Relaxed structures from a DFT study of the gas-phase ligand exchange NbBr5 + AlI3 → NbBr4I + AlBrI2

They can include metastable forms and fragments. Learned potentials proposed many of the starting structures.

The products' complex (1 Al, 5 Br, 3 I and 1 Nb atoms, singlet), relaxed in ωB97X-D3(BJ):
10
pbc="F F F"
Nb 0.94 -0.617 1.046
Br 0.621 -0.856 3.395
Br 3.073 -1.634 0.745
Br -1.489 0.64 0.924
Br 1.75 1.677 1.123
Br 0.879 -0.11 -1.642
Al -1.269 0.887 -1.429
I -1.114 3.262 -1.978
I -0.472 -2.715 0.358
I -2.919 -0.535 -2.541

An intermediate (1 Al, 5 Br, 3 I and 1 Nb atoms, singlet), relaxed in ωB97X-D3(BJ):
10
pbc="F F F"
Nb -0.053 -1.371 0.761
Br 1.703 -0.097 1.849
Br -1.333 1.049 0.668
Br -1.31 -1.798 2.748
Br 1.224 -3.369 0.514
Br -1.821 -2.044 -0.773
Al 0.056 1.901 -1.062
I 1.715 3.435 -0.125
I -1.346 2.638 -2.925
I 1.164 -0.345 -1.654

The reactants' complex (1 Al, 5 Br, 3 I and 1 Nb atoms, singlet), relaxed in ωB97X-D3(BJ):
10
pbc="F F F"
Nb -0.054 0.094 -1.895
Br 1.446 1.698 -2.848
Br 0.588 -2.173 -1.688
Br -1.973 0.79 -0.726
Br 1.336 0.571 0.284
Br -1.186 -0.226 -3.995
Al 0.145 -0.096 2.377
I 2.075 -0.38 3.87
I -1.099 -2.154 1.815
I -1.277 1.876 2.807
